Relaxed crystal structures

CaPd (Pm-3m), relaxed in PBE:
{"group": "Pm-3m", "cell": {"a": 3.537}, "sites": [["Ca", "1a", 0, 0, 0], ["Pd", "1b", 0.5, 0.5, 0.5]]}

BaHg (Pm-3m), relaxed in PBE:
{"group": "Pm-3m", "cell": {"a": 4.204}, "sites": [["Ba", "1a", 0, 0, 0], ["Hg", "1b", 0.5, 0.5, 0.5]]}

BaPd (Pm-3m), relaxed in PBE:
{"group": "Pm-3m", "cell": {"a": 3.897}, "sites": [["Ba", "1a", 0, 0, 0], ["Pd", "1b", 0.5, 0.5, 0.5]]}

BaAu (Pm-3m), relaxed in PBE:
{"group": "Pm-3m", "cell": {"a": 4.019}, "sites": [["Ba", "1a", 0, 0, 0], ["Au", "1b", 0.5, 0.5, 0.5]]}

BaPt (Pm-3m), relaxed in PBE:
{"group": "Pm-3m", "cell": {"a": 3.848}, "sites": [["Ba", "1a", 0, 0, 0], ["Pt", "1b", 0.5, 0.5, 0.5]]}

Ba2PtAu (Fm-3m), no spin, relaxed in PBE:
{"group": "Fm-3m", "cell": {"a": 7.845}, "sites": [["Ba", "8c", 0.25, 0.25, 0.25], ["Pt", "4a", 0, 0, 0], ["Au", "4b", 0.5, 0.5, 0.5]]}

BaZn (Pm-3m), relaxed in PBE:
{"group": "Pm-3m", "cell": {"a": 4.1}, "sites": [["Ba", "1a", 0, 0, 0], ["Zn", "1b", 0.5, 0.5, 0.5]]}

CsPt (Pm-3m), relaxed in PBE:
{"group": "Pm-3m", "cell": {"a": 4.057}, "sites": [["Cs", "1a", 0, 0, 0], ["Pt", "1b", 0.5, 0.5, 0.5]]}

CsPt (P4/mmm), no spin, relaxed in PBE:
{"group": "P4/mmm", "cell": {"a": 4.691, "c": 7.08}, "sites": [["Cs", "1a", 0, 0, 0], ["Cs", "1b", 0, 0, 0.5], ["Pt", "2h", 0.5, 0.5, 0.1756]]}

YCu (Pm-3m), relaxed in PBE:
{"group": "Pm-3m", "cell": {"a": 3.482}, "sites": [["Y", "1a", 0, 0, 0], ["Cu", "1b", 0.5, 0.5, 0.5]]}
